Relaxed surfaces of TiNb3B8 (P6/mmm)

Miller indices refer to the conventional cell with roughly a = 6.2 Å, c = 3.3 Å. A slab's termination, or an adsorbate's site, needn't be the most stable one. Unless it was free, the lattice is the bulk crystal's, which may come from another functional.

A (20-21) slab (40 B, 15 Nb and 5 Ti atoms), relaxed in r2SCAN:
60
Lattice="6.1792 0 0 3.0896 8.477 0 0 0 23.7896" pbc="T T F"
B 1.546 1.592 7.435
B 4.633 1.592 7.435
B 3.09 5.829 7.494
B 6.179 5.81 7.451
B 3.09 1.001 7.809
B 6.179 0.981 7.785
Ti 3.09 3.387 7.826
Nb 6.179 3.391 7.825
Nb 4.625 7.638 7.835
Nb 7.734 7.638 7.835
B 4.622 5.209 7.877
B 7.737 5.209 7.877
B 1.564 4.122 9.443
B 4.615 4.122 9.443
B 3.09 8.333 9.494
B 6.179 8.35 9.465
Nb 1.546 1.694 9.828
Nb 4.633 1.694 9.828
Nb 6.179 5.933 9.826
Ti 3.09 5.942 9.856
B 6.179 3.533 10.144
B 3.09 3.553 10.13
B 4.616 7.762 10.159
B 7.742 7.762 10.159
B 3.09 2.403 11.549
B 6.179 2.386 11.564
B 4.618 6.651 11.552
B 7.741 6.651 11.552
Ti 0 0 11.895
Nb 3.09 0 11.895
Nb 1.545 4.239 11.895
Nb 4.634 4.239 11.895
B 1.528 1.826 12.238
B 4.651 1.826 12.238
B 3.09 6.091 12.226
B 6.179 6.074 12.241
B 1.527 0.715 13.63
B 4.652 0.715 13.63
B 3.09 4.944 13.646
B 6.179 4.924 13.66
Ti 6.179 2.535 13.934
Nb 3.09 2.544 13.964
Nb 4.635 6.783 13.962
Nb 7.723 6.783 13.962
B 3.09 0.127 14.325
B 6.179 0.144 14.296
B 4.653 4.355 14.346
B 7.705 4.355 14.346
B 1.532 3.268 15.913
B 4.647 3.268 15.913
Nb 1.535 0.839 15.955
Nb 4.644 0.839 15.955
Nb 3.09 5.086 15.964
Ti 6.179 5.09 15.963
B 3.09 7.496 16.004
B 6.179 7.476 15.981
B 6.179 2.648 16.295
B 3.09 2.667 16.338
B 4.636 6.885 16.355
B 7.723 6.885 16.355

A (11-21) slab (40 B, 15 Nb and 5 Ti atoms), relaxed in r2SCAN with the first 24 atoms held:
60
Lattice="6.9991 0 0 -1.1838 6.8983 0 0 0 24.925" pbc="T T F"
B 6.424 0.685 10.753
Ti 1.544 1.831 10.767
B 3.662 2.978 10.781
B 2.316 4.113 10.781
Nb 4.452 5.281 10.767
B -0.412 6.448 10.753
B 5.043 0.448 11.893
B 3.662 1.612 11.893
Nb 5.815 2.747 11.893
B 0.969 3.882 11.893
B -0.412 5.046 11.893
Nb 1.724 6.196 11.893
Nb 0.18 0.214 13.018
B 2.316 1.381 13.004
B 0.969 2.516 13.004
Ti 3.088 3.663 13.018
B 5.206 4.81 13.032
B 3.86 5.945 13.032
Nb 4.452 1.129 14.144
B 6.587 2.279 14.144
B 5.206 3.443 14.144
Nb 0.36 4.578 14.144
B 2.513 5.714 14.144
B 1.132 6.878 14.144
B 4.862 0.318 7.439
B 3.557 1.392 7.445
B 0.77 3.741 7.445
B -0.509 4.846 7.439
Nb 5.639 2.538 7.547
Nb 1.548 5.987 7.547
B 5.035 4.628 8.331
B 3.71 5.745 8.331
B 2.105 1.154 8.371
B 0.781 2.27 8.371
Ti -0.001 -0.001 8.523
Nb 2.914 3.457 8.523
B 6.443 2.064 9.639
B 5.057 3.233 9.646
B 2.331 5.531 9.646
B 0.944 6.7 9.639
Nb 4.278 0.928 9.687
Nb 0.191 4.373 9.687
Nb 1.715 2.035 15.211
B 3.844 3.193 15.247
B 2.496 4.329 15.247
Ti 4.621 5.482 15.193
B 6.569 0.864 15.276
B -0.26 6.62 15.276
Nb 5.993 2.959 16.38
Nb 1.902 6.407 16.38
B 5.238 0.666 16.538
B -0.229 5.275 16.538
B 3.889 1.794 16.592
B 1.11 4.136 16.592
Ti 0.36 0.427 17.364
Nb 3.267 3.875 17.358
B 5.322 5.022 17.414
B 4.049 6.095 17.414
B 2.413 1.557 17.46
B 1.127 2.642 17.46

A (10-11) slab (64 B, 24 Nb and 8 Ti atoms), relaxed in r2SCAN:
96
Lattice="6.1792 0 0 0 12.5606 0 0 0 25.9839" pbc="T T F"
Ti 0 0.131 7.559
Nb 3.09 0.12 7.558
B 3.09 2.407 7.927
B 0 2.417 7.967
B 0 8.718 8.036
B 1.531 1.716 8.101
B 4.648 1.716 8.101
B 3.09 8.714 8.068
B 1.549 7.979 8.338
B 4.63 7.979 8.338
Nb 1.541 10.276 8.834
Nb 4.638 10.276 8.834
Nb 1.537 3.978 8.881
Nb 4.642 3.978 8.881
B 1.533 0.136 9.23
B 4.647 0.136 9.23
B 1.55 6.403 9.166
B 4.629 6.403 9.166
B 0 5.65 9.571
B 3.09 5.66 9.581
B 0 11.939 9.7
B 3.09 11.918 9.716
Ti 0 1.73 10.247
Nb 3.09 1.732 10.225
Nb 0 7.987 10.239
Ti 3.09 7.978 10.237
B 3.09 4.13 10.646
B 0 4.112 10.659
B 0 10.381 10.657
B 3.09 10.36 10.666
B 1.526 3.342 11.114
B 4.653 3.342 11.114
B 1.564 9.607 11.114
B 4.615 9.607 11.114
Nb 1.545 5.713 11.585
Nb 4.634 5.713 11.585
Nb 1.544 11.999 11.583
Nb 4.635 11.999 11.583
B 1.53 1.833 12.06
B 4.649 1.833 12.06
B 1.566 8.11 12.068
B 4.613 8.11 12.068
B 0 1.085 12.516
B 3.09 1.066 12.529
B 0 7.336 12.525
B 3.09 7.357 12.513
Ti 0 3.446 12.991
Nb 3.09 3.448 13.001
Nb 0 9.715 12.983
Ti 3.09 9.717 12.993
B 0 5.806 13.471
B 3.09 5.827 13.459
B 0 12.097 13.455
B 3.09 12.078 13.468
B 1.523 5.053 13.916
B 4.656 5.053 13.916
B 1.56 11.329 13.923
B 4.62 11.329 13.923
Nb 1.545 1.164 14.401
Nb 4.634 1.164 14.401
Nb 1.544 7.449 14.399
Nb 4.635 7.449 14.399
B 1.526 3.556 14.87
B 4.653 3.556 14.87
B 1.564 9.821 14.87
B 4.616 9.821 14.87
B 0 2.803 15.318
B 3.09 2.782 15.327
B 0 9.033 15.338
B 3.09 9.051 15.324
Ti 0 5.185 15.747
Nb 3.09 5.175 15.745
Ti 3.09 11.433 15.737
Nb 0 11.431 15.759
B 0 1.244 16.268
B 3.09 1.223 16.284
B 0 7.503 16.403
B 3.09 7.512 16.413
B 1.557 0.466 16.754
B 4.622 0.466 16.754
B 1.54 6.76 16.818
B 4.639 6.76 16.818
Nb 1.553 9.185 17.103
Nb 4.627 9.185 17.103
Nb 1.549 2.886 17.15
Nb 4.63 2.886 17.15
B 1.541 5.184 17.645
B 4.638 5.184 17.645
B 0 4.449 17.916
B 3.09 4.445 17.948
B 1.558 11.447 17.882
B 4.621 11.447 17.882
B 3.09 10.746 18.017
B 0 10.756 18.057
Nb 0 0.482 18.426
Ti 3.09 0.471 18.425

A (30-31) slab (56 B, 21 Nb and 7 Ti atoms), relaxed in r2SCAN with the first 30 atoms held:
84
Lattice="6.1792 0 0 3.0896 11.22 0 0 0 25.7547" pbc="T T F"
B 1.525 1.025 11.3
B 4.654 1.025 11.3
Nb 3.09 2.889 11.31
Ti 6.179 2.889 11.31
B 1.525 4.754 11.319
B 4.654 4.754 11.319
B 3.09 0.594 12.093
B 6.179 0.605 12.074
B 3.09 8.074 12.093
B 6.179 8.063 12.113
Nb 4.634 9.944 12.093
Nb 7.724 9.944 12.093
B 1.525 3.914 12.868
B 4.654 3.914 12.868
Nb 3.09 5.778 12.877
Ti 6.179 5.778 12.877
B 4.654 7.643 12.887
B 7.705 7.643 12.887
B 6.179 3.494 13.642
Nb 1.545 1.613 13.661
Nb 4.634 1.613 13.661
B 3.09 3.483 13.661
B 3.09 10.963 13.661
B 6.179 10.952 13.681
B 4.654 6.803 14.435
B 7.705 6.803 14.435
Nb 3.09 8.668 14.445
Ti 6.179 8.668 14.445
B 4.654 10.532 14.455
B 7.705 10.532 14.455
B 3.09 10.405 7.649
B 6.179 10.408 7.593
B 4.626 10.139 8.045
B 7.732 10.139 8.045
B 4.631 6.457 8.21
B 7.727 6.457 8.21
Ti 3.09 8.225 8.264
Nb 6.179 8.242 8.265
B 6.179 5.931 8.678
B 3.09 5.959 8.716
B 3.09 2.324 8.996
B 6.179 2.339 9.026
Nb 1.534 4.167 9.049
Nb 4.646 4.167 9.049
B 1.535 1.844 9.607
B 4.644 1.844 9.607
Nb 3.09 0.016 9.729
B 4.61 9.335 9.691
B 7.748 9.335 9.691
Ti 6.179 0.029 9.756
B 3.09 5.179 10.509
B 6.179 5.166 10.541
B 3.09 8.916 10.488
B 6.179 8.898 10.494
Nb 4.634 7.026 10.562
Nb 7.724 7.026 10.562
B 6.179 2.645 15.234
Nb 1.547 4.5 15.208
Nb 4.632 4.5 15.208
B 3.09 6.365 15.233
B 6.179 6.385 15.196
B 3.09 2.623 15.251
Ti 3.09 0.32 15.97
Nb 6.179 0.335 15.993
B 1.562 2.211 16.028
B 4.617 2.211 16.028
B 4.651 9.678 16.041
B 7.708 9.678 16.041
Nb 4.646 7.31 16.717
Nb 7.712 7.31 16.717
B 6.179 9.247 16.828
B 3.09 9.229 16.858
B 3.09 5.558 17.114
B 6.179 5.603 17.227
Ti 3.09 3.23 17.474
Nb 6.179 3.234 17.48
B 1.549 5.041 17.568
B 4.63 5.041 17.568
B 1.556 1.426 17.736
B 4.623 1.426 17.736
Nb 4.642 10.42 18.24
Nb 7.717 10.42 18.24
B 3.09 0.906 18.266
B 6.179 0.933 18.312

A (11-21) slab (80 B, 30 Nb and 10 Ti atoms), relaxed in r2SCAN:
120
Lattice="9.0225 0 0 0 10.7026 0 0 0 26.0648" pbc="T T F"
B 4.437 4.526 7.534
B 8.961 4.519 7.47
B 4.437 6.177 7.534
B 8.961 6.184 7.47
Ti 2.172 5.351 7.583
Nb 6.669 5.351 7.603
B 7.848 3.431 8.158
B 7.848 7.271 8.158
B 3.317 3.508 8.322
B 3.317 7.194 8.322
B 3.352 1.811 8.576
B 7.879 1.8 8.569
Nb 1.073 2.737 8.608
Nb 5.601 2.745 8.616
Nb 1.073 7.966 8.608
Nb 5.601 7.957 8.616
B 3.352 8.892 8.576
B 7.879 8.902 8.569
B 2.234 0.876 9.509
B 6.772 0.876 9.481
B 2.234 9.827 9.509
B 6.772 9.827 9.481
Nb 4.504 0 9.644
Ti 9.011 0 9.643
B 2.297 4.473 9.669
B 6.768 4.486 9.721
Nb 0.021 5.351 9.736
B 2.297 6.23 9.669
B 6.768 6.217 9.721
Ti 4.533 5.351 9.761
B 1.217 1.756 10.757
B 5.724 1.779 10.767
Nb 3.454 2.68 10.798
Nb 7.964 2.679 10.799
B 1.195 3.565 10.782
B 5.707 3.583 10.793
B 1.195 7.138 10.782
B 5.707 7.12 10.793
Nb 3.454 8.023 10.798
Nb 7.964 8.023 10.799
B 1.217 8.947 10.757
B 5.724 8.923 10.767
Ti 2.405 0 11.877
Nb 6.909 0 11.867
B 0.157 0.88 11.853
B 4.633 0.881 11.878
B 4.666 4.474 11.94
Nb 2.396 5.351 11.939
Ti 6.909 5.351 11.939
B 4.666 6.229 11.94
B 0.157 9.823 11.853
B 4.633 9.822 11.878
B 0.126 4.474 11.956
B 0.126 6.229 11.956
B 3.595 1.762 13.016
B 8.108 1.789 13.013
Nb 1.337 2.676 13.032
Nb 5.849 2.676 13.032
B 8.102 3.589 13.049
B 8.102 7.113 13.049
Nb 1.337 8.027 13.032
Nb 5.849 8.027 13.032
B 3.595 8.941 13.016
B 8.108 8.913 13.013
B 3.59 3.562 13.051
B 3.59 7.141 13.051
Nb 0.279 0 14.126
Ti 4.788 0 14.126
B 2.549 0.877 14.109
B 7.031 0.878 14.125
B 2.549 9.825 14.109
B 7.031 9.825 14.125
B 2.518 4.471 14.211
B 7.064 4.47 14.187
Ti 0.27 5.351 14.188
Nb 4.788 5.351 14.198
B 2.518 6.231 14.211
B 7.064 6.232 14.187
B 1.479 1.787 15.283
B 5.99 1.769 15.272
Nb 3.733 2.672 15.266
Nb 8.243 2.672 15.267
B 1.458 3.596 15.307
B 5.973 3.572 15.298
B 1.458 7.107 15.307
B 5.973 7.131 15.298
Nb 3.733 8.031 15.266
Nb 8.243 8.031 15.267
B 1.479 8.916 15.283
B 5.99 8.934 15.272
Nb 2.654 0 16.329
Ti 7.164 0 16.304
B 4.929 0.866 16.344
B 4.929 9.837 16.344
B 0.378 0.878 16.396
Ti 2.687 5.351 16.422
Nb 7.194 5.351 16.421
B 0.378 9.824 16.396
B 0.441 4.476 16.555
B 4.925 4.475 16.583
B 0.441 6.227 16.555
B 4.925 6.227 16.583
Nb 6.096 2.606 17.449
Nb 6.096 8.097 17.449
Nb 1.601 2.614 17.457
B 8.345 3.541 17.489
B 3.818 3.551 17.496
B 3.818 7.152 17.496
B 8.345 7.162 17.489
Nb 1.601 8.088 17.457
B 8.38 1.843 17.742
B 8.38 8.86 17.742
B 3.849 1.92 17.907
B 3.849 8.783 17.907
Ti 0.503 0 18.482
Nb 5.028 0 18.461
B 7.26 0.825 18.531
B 7.26 9.877 18.531
B 2.736 0.833 18.595
B 2.736 9.87 18.595
